Relaxed surfaces of SiMnCoNi (F-43m)

Miller indices refer to the conventional cell with roughly a = 5.7 Å. A slab's termination, or an adsorbate's site, needn't be the most stable one. Unless it was free, the lattice is the bulk crystal's, which may come from another functional.

A (110) slab (5 Co, 5 Mn, 5 Ni and 5 Si atoms, net moment 24.7 μB), relaxed in RPBE:
20
Lattice="4.047 0 0 0 5.7233 0 0 0 22.374" pbc="T T F"
Mn 0 2.848 6.941
Si 0 0.012 7.169
Co 2.023 1.315 7.266
Ni 2.023 4.376 7.258
Si 2.023 2.861 9.08
Mn 2.023 0.008 9.235
Ni 0 1.462 9.172
Co 0 4.285 9.173
Si 0 0.005 11.187
Co 2.023 1.464 11.187
Mn 0 2.866 11.187
Ni 2.023 4.254 11.187
Mn 2.023 0.008 13.139
Ni 0 1.462 13.202
Co 0 4.285 13.201
Si 2.023 2.861 13.294
Co 2.023 1.315 15.108
Ni 2.023 4.376 15.116
Si 0 0.012 15.205
Mn 0 2.848 15.433

A (110) slab with C added as an adsorbate (1 C, 10 Co, 10 Mn, 10 Ni and 10 Si atoms, net moment 46.8 μB), relaxed in RPBE with the first 24 atoms held:
41
Lattice="4.047 5.7233 0 -4.047 5.7233 0 0 0 22.374" pbc="T T F"
Mn 0 2.848 5.691
Mn 0 8.572 5.691
Si 0 0.012 5.919
Si 0 5.736 5.919
Ni -2.023 4.376 6.008
Ni 2.023 4.376 6.008
Co -2.023 7.038 6.016
Co 2.023 7.038 6.016
Si -2.023 2.861 7.83
Si 2.023 2.861 7.83
Ni 0 1.462 7.922
Co 0 4.285 7.923
Ni 0 7.186 7.922
Co 0 10.008 7.923
Mn -2.023 5.731 7.985
Mn 2.023 5.731 7.985
Si 0 0.005 9.937
Mn 0 2.866 9.937
Ni -2.023 4.254 9.937
Ni 2.023 4.254 9.937
Si 0 5.728 9.937
Co -2.023 7.187 9.937
Co 2.023 7.187 9.937
Mn 0 8.589 9.937
Mn -2.024 5.685 11.901
Mn 2.021 5.766 11.903
Ni 0.034 1.475 11.968
Co 0.037 4.269 11.977
Ni -0.037 7.202 11.967
Si -2.025 8.579 12.011
Si 2.022 8.584 12.001
Co -0.041 9.993 11.976
Co 2.02 7.17 13.843
Si -0.003 0.031 13.935
Ni -2.027 4.258 13.865
Si -0.006 5.756 13.934
Co -2.028 6.884 13.935
Ni 2.019 4.586 13.997
Mn 0.091 2.866 14.223
Mn -0.098 8.591 14.22
C -2.026 8.556 14.644

A (110) slab with O added as an adsorbate (10 Co, 10 Mn, 10 Ni, 1 O and 10 Si atoms, net moment 48.5 μB), relaxed in RPBE with the first 24 atoms held:
41
Lattice="4.047 5.7233 0 -4.047 5.7233 0 0 0 22.374" pbc="T T F"
Mn 0 2.848 5.691
Mn 0 8.572 5.691
Si 0 0.012 5.919
Si 0 5.736 5.919
Ni -2.023 4.376 6.008
Ni 2.023 4.376 6.008
Co -2.023 7.038 6.016
Co 2.023 7.038 6.016
Si -2.023 2.861 7.83
Si 2.023 2.861 7.83
Ni 0 1.462 7.922
Co 0 4.285 7.923
Ni 0 7.186 7.922
Co 0 10.008 7.923
Mn -2.023 5.731 7.985
Mn 2.023 5.731 7.985
Si 0 0.005 9.937
Mn 0 2.866 9.937
Ni -2.023 4.254 9.937
Ni 2.023 4.254 9.937
Si 0 5.728 9.937
Co -2.023 7.187 9.937
Co 2.023 7.187 9.937
Mn 0 8.589 9.937
Mn -2.023 5.712 11.909
Mn 2.023 5.751 11.905
Ni 0.02 1.487 11.974
Si -2.023 2.863 12.019
Si 2.023 2.863 11.959
Co 0.021 4.266 11.969
Ni -0.02 7.211 11.974
Co -0.021 9.989 11.969
Si 0 0.018 13.923
Ni -2.023 4.289 13.869
Ni 2.023 4.518 13.931
Si 0 5.741 13.923
Co -2.023 6.921 13.933
Co 2.023 7.141 13.851
Mn 0.097 2.853 14.302
Mn -0.097 8.576 14.302
O -2.023 8.547 14.99

A (110) slab with O added as an adsorbate (10 Co, 10 Mn, 10 Ni, 1 O and 10 Si atoms, net moment 48.7 μB), relaxed in RPBE with the first 24 atoms held:
41
Lattice="4.047 5.7233 0 -4.047 5.7233 0 0 0 22.374" pbc="T T F"
Mn 0 2.848 5.691
Mn 0 8.572 5.691
Si 0 0.012 5.919
Si 0 5.736 5.919
Ni -2.023 4.376 6.008
Ni 2.023 4.376 6.008
Co -2.023 7.038 6.016
Co 2.023 7.038 6.016
Si -2.023 2.861 7.83
Si 2.023 2.861 7.83
Ni 0 1.462 7.922
Co 0 4.285 7.923
Ni 0 7.186 7.922
Co 0 10.008 7.923
Mn -2.023 5.731 7.985
Mn 2.023 5.731 7.985
Si 0 0.005 9.937
Mn 0 2.866 9.937
Ni -2.023 4.254 9.937
Ni 2.023 4.254 9.937
Si 0 5.728 9.937
Co -2.023 7.187 9.937
Co 2.023 7.187 9.937
Mn 0 8.589 9.937
Mn -2.005 5.738 11.917
Mn 2.031 5.735 11.883
Co 0.016 10.016 11.949
Ni 0.007 1.428 11.959
Si -1.992 2.857 12.004
Co 0.023 4.259 11.963
Ni 0.002 7.201 11.963
Si -2.013 8.577 12.043
Ni -1.974 4.331 13.842
Co 1.983 7.077 13.821
Ni 2.045 4.394 13.862
Si 0.036 5.715 13.938
Co -1.891 7.089 13.904
Si -0.005 11.393 14.007
Mn 0.045 2.851 14.185
Mn 0.042 8.631 14.172
O 0.569 1.179 15.091

A (110) slab with O added as an adsorbate (10 Co, 10 Mn, 10 Ni, 1 O and 10 Si atoms, net moment 46.9 μB), relaxed in RPBE with the first 24 atoms held:
41
Lattice="4.047 5.7233 0 -4.047 5.7233 0 0 0 22.374" pbc="T T F"
Mn 0 2.848 5.691
Mn 0 8.572 5.691
Si 0 0.012 5.919
Si 0 5.736 5.919
Ni -2.023 4.376 6.008
Ni 2.023 4.376 6.008
Co -2.023 7.038 6.016
Co 2.023 7.038 6.016
Si -2.023 2.861 7.83
Si 2.023 2.861 7.83
Ni 0 1.462 7.922
Co 0 4.285 7.923
Ni 0 7.186 7.922
Co 0 10.008 7.923
Mn -2.023 5.731 7.985
Mn 2.023 5.731 7.985
Si 0 0.005 9.937
Mn 0 2.866 9.937
Ni -2.023 4.254 9.937
Ni 2.023 4.254 9.937
Si 0 5.728 9.937
Co -2.023 7.187 9.937
Co 2.023 7.187 9.937
Mn 0 8.589 9.937
Si 2.019 2.871 11.948
Mn -2.028 5.711 11.927
Mn 2.02 5.758 11.901
Ni 0.024 1.49 11.974
Co 0.015 4.266 11.963
Ni -0.033 7.212 11.974
Si 2.019 8.575 12.013
Co -0.024 9.988 11.963
Ni -2.032 4.25 13.868
Ni 2.013 4.484 13.901
Si -0.002 5.717 13.916
Si 4.032 5.715 13.916
Co 2.014 7.125 13.862
Co -2.032 6.876 14.03
Mn 0.076 2.858 14.299
Mn -0.093 8.582 14.3
O -2.031 8.512 14.985

A (110) slab (10 Co, 10 Mn, 10 Ni and 10 Si atoms, net moment 49.4 μB), relaxed in RPBE with the first 24 atoms held:
40
Lattice="4.047 5.7233 0 -4.047 5.7233 0 0 0 22.374" pbc="T T F"
Mn 0 2.848 5.691
Mn 0 8.572 5.691
Si 0 0.012 5.919
Si 0 5.736 5.919
Ni -2.023 4.376 6.008
Ni 2.023 4.376 6.008
Co -2.023 7.038 6.016
Co 2.023 7.038 6.016
Si -2.023 2.861 7.83
Si 2.023 2.861 7.83
Ni 0 1.462 7.922
Co 0 4.285 7.923
Ni 0 7.186 7.922
Co 0 10.008 7.923
Mn -2.023 5.731 7.985
Mn 2.023 5.731 7.985
Si 0 0.005 9.937
Mn 0 2.866 9.937
Ni -2.023 4.254 9.937
Ni 2.023 4.254 9.937
Si 0 5.728 9.937
Co -2.023 7.187 9.937
Co 2.023 7.187 9.937
Mn 0 8.589 9.937
Mn -2.023 5.732 11.888
Mn 2.023 5.737 11.889
Ni 0.001 1.465 11.955
Si -2.023 2.864 12.039
Si 2.023 2.863 12.045
Co 0.002 4.289 11.957
Ni -0.001 7.188 11.955
Co -0.002 10.012 11.957
Ni -2.023 4.375 13.868
Ni 2.023 4.386 13.864
Co -2.023 7.039 13.855
Co 2.023 7.052 13.858
Si 0 0.019 13.958
Si 0 5.742 13.958
Mn 0.005 2.852 14.181
Mn -0.005 8.575 14.181
